Relaxed crystal structures

ThAs (Fm-3m), relaxed in LDA:
{"group": "Fm-3m", "cell": {"a": 5.912}, "sites": [["Th", "4a", 0, 0, 0], ["As", "4b", 0.5, 0.5, 0.5]]}

Hf4Bi3Te (Pmmn), relaxed in r2SCAN:
{"group": "Pmmn", "origin": 2, "cell": {"a": 5.333, "b": 10.677, "c": 7.583}, "sites": [["Hf", "2a", 0.25, 0.25, 0.1137], ["Hf", "2b", 0.25, 0.75, 0.1184], ["Hf", "4e", 0.25, 0.5013, 0.8877], ["Bi", "2a", 0.25, 0.25, 0.7027], ["Bi", "4e", 0.25, 0.5004, 0.2991], ["Te", "2b", 0.25, 0.75, 0.7256]]}

Hf4Bi3Te (P-6m2), relaxed in r2SCAN:
{"group": "P-6m2", "cell": {"a": 4.325, "c": 12.974}, "sites": [["Hf", "2g", 0, 0, 0.1206], ["Hf", "2g", 0, 0, 0.3742], ["Te", "1c", "1/3", "2/3", 0], ["Bi", "2i", "2/3", "1/3", 0.2478], ["Bi", "1d", "1/3", "2/3", 0.5]]}

Y2Ta3Si4 (P21/c), relaxed in r2SCAN:
{"group": "P2_1/c", "cell": {"a": 7.006, "b": 7.021, "c": 6.865, "beta": 108.8}, "sites": [["Y", "4e", 0.3126, 0.1694, 0.4351], ["Ta", "2a", 0, 0, 0], ["Ta", "4e", 0.2432, 0.6762, 0.2523], ["Si", "4e", 0.0064, 0.1253, 0.6281], ["Si", "4e", 0.4159, 0.5367, 0.6317]]}

Y2Ta3Si4 (Pnma), relaxed in r2SCAN:
{"group": "Pnma", "cell": {"a": 6.841, "b": 13.308, "c": 7.049}, "sites": [["Y", "8d", 0.0036, 0.0964, 0.171], ["Ta", "4c", 0.3384, 0.25, -0.0105], ["Ta", "8d", 0.6633, 0.126, 0.8238], ["Si", "4c", 0.204, 0.25, 0.3754], ["Si", "4c", 0.9597, 0.25, 0.8779], ["Si", "8d", 0.8378, 0.0412, 0.5364]]}
